Relaxed structures: Fm-3m CaF2(110) on Cmc21 Ge2ON2(110)

4 cells of CaF2(110) on 3 of Ge2ON2(110), with [1-10] along [1-12]; the film is strained by +4.9% and −4.1% in the plane and +0.5% along its normal. The learned potential PET-MAD placed the film on the substrate, for up to three pairs of terminations. DFT then relaxed up to 6 Å on each side of the interface, with the rest of the substrate held and the rest of the film rigid, and the same atoms of each slab alone.

The interface (40 Ca, 80 F, 48 Ge, 48 N and 24 O atoms), relaxed in r2SCAN+rVV10:
240
Lattice="5.1091 5.4668 0 -10.2182 5.4668 0 0 0 51.2" pbc="T T F"
N -4.374 2.428 6.894
N 0.735 2.428 6.894
N -4.374 7.895 6.894
Ge -2.747 2.766 7.321
Ge 2.362 2.766 7.321
O -7.139 4.341 7.331
O -2.03 4.341 7.331
O 3.079 4.341 7.331
Ge -2.747 8.233 7.321
N -1.756 1.556 8.168
N -6.865 7.022 8.168
N -1.756 7.022 8.168
Ge 0.048 1.735 8.399
Ge -5.061 7.202 8.399
Ge 0.048 7.202 8.399
Ge -7.645 5.447 8.645
Ge -2.536 5.447 8.645
Ge 2.573 5.447 8.645
N -9.438 5.574 8.902
N -4.329 5.574 8.902
N 0.78 5.574 8.902
O -4.733 2.779 9.815
O 0.376 2.779 9.815
O -4.733 8.246 9.815
Ge -5.09 4.463 10.152
Ge 0.019 4.463 10.152
N -6.885 4.806 10.172
N -1.776 4.806 10.172
N 3.333 4.806 10.172
Ge -5.09 9.93 10.152
N -4.332 4.809 11.782
N 0.778 4.809 11.782
Ge -7.648 5.132 11.808
Ge -2.538 5.132 11.808
Ge 2.571 5.132 11.808
N -4.332 10.276 11.782
O -2.093 1.32 12.213
O -7.202 6.787 12.213
O -2.093 6.787 12.213
N -6.886 4.025 13.052
N -1.777 4.025 13.052
N 3.332 4.025 13.052
Ge -5.093 4.192 13.329
Ge 0.016 4.192 13.329
Ge -5.093 9.659 13.329
Ge -2.538 2.423 13.512
Ge -7.648 7.89 13.512
Ge -2.538 7.89 13.512
N -4.332 2.591 13.788
N 0.777 2.591 13.788
N -4.332 8.058 13.788
O -9.757 5.295 14.627
O -4.647 5.295 14.627
O 0.462 5.295 14.627
Ge 0.016 1.484 15.033
Ge -5.093 6.95 15.033
Ge 0.016 6.95 15.033
N -1.777 1.806 15.059
N -6.886 7.273 15.059
N -1.777 7.273 15.059
N 0.777 1.789 16.671
Ge -2.538 2.111 16.697
N -4.332 7.256 16.671
N 0.777 7.256 16.671
Ge -7.648 7.578 16.697
Ge -2.538 7.578 16.697
O -2.093 3.766 17.102
O 3.016 3.766 17.102
O -2.093 9.233 17.102
N -1.777 1.004 17.941
N -6.886 6.471 17.941
N -1.777 6.471 17.941
Ge 0.016 1.171 18.218
Ge -5.093 6.638 18.218
Ge 0.016 6.638 18.218
Ge -7.648 4.87 18.401
Ge -2.538 4.87 18.401
Ge 2.571 4.87 18.401
N -4.332 5.037 18.677
N 0.777 5.037 18.677
N -4.332 10.504 18.677
O 0.462 2.275 19.516
O -4.647 7.742 19.516
O 0.462 7.742 19.516
Ge -5.093 3.93 19.922
Ge 0.016 3.93 19.922
N -1.772 4.236 19.936
N 3.328 4.245 19.947
N -6.884 4.254 19.938
Ge -5.093 9.397 19.922
N -4.313 4.257 21.535
N 0.768 4.224 21.599
Ge -7.646 4.602 21.564
Ge -2.513 4.569 21.576
Ge 2.565 4.558 21.586
N -4.336 9.722 21.556
O -7.364 6.305 21.858
O -2.157 6.264 21.865
O 3.003 6.214 21.964
N -1.761 3.448 22.826
N -6.907 8.919 22.84
N -1.755 8.958 22.789
Ge -5.062 3.587 23.042
Ge -5.122 9.073 23.058
Ge 0.018 3.608 23.164
Ge -2.519 7.329 23.247
Ge -2.467 1.81 23.338
Ge -7.617 7.28 23.323
N -4.312 7.519 23.526
N 0.823 7.47 23.511
N 0.831 2.059 23.736
O -4.508 4.646 24.358
O 0.324 4.745 24.547
Ge -5.12 6.264 24.52
O -4.695 10.098 24.463
Ge -0.218 6.45 24.554
N -6.843 6.515 24.727
Ge -0.058 0.864 24.775
N -1.913 6.731 24.799
N -1.77 1.25 24.893
F -4.596 6.527 26.306
F 0.285 6.884 26.302
F -9.347 6.05 26.391
Ca -4.205 8.963 26.702
Ca -2.688 1.988 26.953
F -7.223 4.078 27.048
F -2.45 4.287 27.035
Ca -0.223 4.645 27.029
Ca -6.94 6.313 27.012
F -0.497 2.48 27.119
F 1.941 5.173 27.139
F -6.297 8.475 27.146
F -3.365 7.782 28.608
F -3.968 3.015 28.724
Ca -3.453 5.445 28.668
F -1.161 5.999 28.701
Ca -1.095 8.344 28.732
F -4.928 10.104 28.714
Ca 2.913 4.188 28.824
F -5.709 5.314 28.758
F -1.941 1.089 28.949
F -7.773 7.202 28.88
Ca 0.241 1.501 28.993
F 0.628 3.817 29.006
F -7.048 3.865 30.633
F -2.627 4.523 30.631
Ca -2.964 2.139 30.746
Ca -6.707 6.245 30.745
F -4.438 6.595 30.745
F -6.42 8.624 30.708
Ca -4.182 8.957 30.697
F -0.696 2.519 30.819
Ca -0.35 4.914 30.764
F 1.911 5.248 30.791
F -9.001 5.875 30.81
F -0.133 7.293 30.755
F -1.995 1.124 32.661
Ca 0.275 1.468 32.661
F -3.84 3.181 32.66
F 0.56 3.857 32.661
Ca 2.83 4.202 32.661
F -5.826 5.224 32.661
Ca -3.556 5.568 32.661
F -1.286 5.914 32.66
F -7.672 7.281 32.66
F -3.272 7.957 32.661
Ca -1.002 8.302 32.661
F -5.117 10.014 32.66
Ca -2.918 2.152 34.589
F -0.647 2.497 34.588
F -7.033 3.864 34.588
F -2.633 4.54 34.589
Ca -0.363 4.885 34.589
F 1.907 5.231 34.588
F -9.02 5.907 34.589
Ca -6.75 6.252 34.589
F -4.479 6.597 34.588
F -0.079 7.274 34.589
F -6.465 8.64 34.589
Ca -4.195 8.985 34.589
F -1.995 1.124 36.517
Ca 0.275 1.468 36.517
F -3.84 3.181 36.516
F 0.56 3.857 36.517
Ca 2.83 4.202 36.517
F -5.826 5.224 36.517
Ca -3.556 5.568 36.517
F -1.286 5.914 36.516
F -7.672 7.281 36.516
F -3.272 7.957 36.517
Ca -1.002 8.302 36.517
F -5.117 10.014 36.516
Ca -2.918 2.152 38.445
F -0.647 2.497 38.444
F -7.033 3.864 38.444
F -2.633 4.54 38.445
Ca -0.363 4.885 38.445
F 1.907 5.231 38.444
F -9.02 5.907 38.445
Ca -6.75 6.252 38.445
F -4.479 6.597 38.444
F -0.079 7.274 38.445
F -6.465 8.64 38.445
Ca -4.195 8.985 38.445
Ca 0.277 1.468 40.346
Ca 2.832 4.201 40.346
Ca -3.554 5.568 40.346
Ca -1 8.301 40.346
F -1.992 1.119 40.381
F -3.836 3.181 40.381
F 0.562 3.852 40.381
F -5.824 5.219 40.381
F -1.281 5.914 40.381
F -7.668 7.281 40.381
F -3.269 7.952 40.381
F -5.113 10.014 40.381
F -0.657 2.503 42.275
F -7.044 3.869 42.275
F -2.619 4.537 42.273
F 1.897 5.236 42.275
F -9.005 5.904 42.273
F -4.489 6.603 42.275
F -0.065 7.271 42.273
F -6.451 8.637 42.273
Ca -2.916 2.151 42.391
Ca -0.361 4.884 42.391
Ca -6.747 6.251 42.391
Ca -4.193 8.984 42.391
Ca 0.281 1.468 44.047
Ca 2.836 4.201 44.047
Ca -3.551 5.568 44.047
Ca -0.996 8.301 44.047
F -1.938 1.037 44.249
F -3.884 3.265 44.248
F 0.616 3.77 44.249
F -5.77 5.137 44.249
F -1.329 5.998 44.248
F -7.716 7.365 44.248
F -3.215 7.87 44.249
F -5.161 10.099 44.248

The strained slab of Fm-3m CaF2(110) alone (40 Ca and 80 F atoms), relaxed in r2SCAN+rVV10:
120
Lattice="5.1091 5.4668 0 -10.2182 5.4668 0 0 0 30.72" pbc="T T F"
F -0.675 2.593 6.686
F -7.062 3.96 6.686
F -2.563 4.467 6.686
F 1.879 5.327 6.687
F -8.95 5.834 6.686
F -4.507 6.694 6.686
F -0.008 7.201 6.686
F -6.395 8.567 6.686
Ca -2.897 2.164 6.872
Ca -0.342 4.897 6.872
Ca -6.729 6.264 6.872
Ca -4.174 8.998 6.872
Ca 0.295 1.481 8.534
Ca 2.85 4.214 8.535
Ca -3.537 5.581 8.534
Ca -0.982 8.314 8.534
F -1.961 1.132 8.648
F -3.834 3.197 8.647
F 0.593 3.865 8.648
F -5.793 5.232 8.648
F -1.28 5.931 8.647
F -7.666 7.298 8.647
F -3.239 7.965 8.648
F -5.112 10.031 8.647
F -0.631 2.513 10.539
F -7.017 3.88 10.539
F -2.614 4.551 10.538
F 1.923 5.246 10.538
F -9.001 5.917 10.538
F -4.463 6.613 10.539
F -0.06 7.284 10.538
F -6.446 8.651 10.538
Ca -2.9 2.165 10.575
Ca -0.346 4.898 10.575
Ca -6.732 6.264 10.575
Ca -4.177 8.998 10.575
F -1.978 1.137 12.469
Ca 0.291 1.481 12.47
F -3.824 3.194 12.468
F 0.576 3.87 12.469
Ca 2.846 4.215 12.47
F -5.81 5.237 12.469
Ca -3.54 5.581 12.47
F -1.27 5.927 12.468
F -7.656 7.294 12.468
F -3.256 7.97 12.469
Ca -0.986 8.315 12.47
F -5.101 10.027 12.468
Ca -2.902 2.165 14.398
F -0.631 2.511 14.396
F -7.017 3.877 14.396
F -2.617 4.553 14.397
Ca -0.347 4.898 14.398
F 1.924 5.244 14.396
F -9.004 5.92 14.397
Ca -6.733 6.265 14.398
F -4.463 6.611 14.396
F -0.063 7.287 14.397
F -6.449 8.654 14.397
Ca -4.179 8.998 14.398
F -1.978 1.137 16.325
Ca 0.291 1.481 16.326
F -3.824 3.194 16.324
F 0.576 3.87 16.325
Ca 2.846 4.215 16.326
F -5.81 5.237 16.325
Ca -3.54 5.581 16.326
F -1.27 5.927 16.324
F -7.656 7.294 16.324
F -3.256 7.97 16.325
Ca -0.986 8.315 16.326
F -5.101 10.027 16.324
Ca -2.902 2.165 18.253
F -0.631 2.511 18.252
F -7.017 3.877 18.252
F -2.617 4.553 18.253
Ca -0.347 4.898 18.253
F 1.924 5.244 18.252
F -9.004 5.92 18.253
Ca -6.733 6.265 18.253
F -4.463 6.611 18.252
F -0.063 7.287 18.253
F -6.449 8.654 18.253
Ca -4.179 8.998 18.253
F -1.976 1.132 20.189
Ca 0.293 1.481 20.155
F -3.82 3.194 20.19
F 0.578 3.865 20.189
Ca 2.848 4.214 20.155
F -5.808 5.232 20.189
Ca -3.538 5.581 20.155
F -1.265 5.927 20.19
F -7.652 7.294 20.19
F -3.253 7.965 20.189
Ca -0.984 8.314 20.155
F -5.097 10.027 20.19
F -0.641 2.516 22.083
F -7.028 3.883 22.083
F -2.603 4.55 22.081
F 1.913 5.249 22.083
F -8.989 5.917 22.081
F -4.473 6.616 22.083
F -0.048 7.284 22.081
F -6.435 8.65 22.081
Ca -2.9 2.164 22.199
Ca -0.345 4.897 22.199
Ca -6.731 6.264 22.199
Ca -4.177 8.997 22.199
Ca 0.297 1.481 23.855
Ca 2.852 4.214 23.855
Ca -3.535 5.581 23.855
Ca -0.98 8.314 23.855
F -1.922 1.05 24.057
F -3.868 3.278 24.056
F 0.632 3.783 24.057
F -5.754 5.15 24.057
F -1.313 6.012 24.056
F -7.7 7.378 24.056
F -3.199 7.883 24.057
F -5.145 10.112 24.056
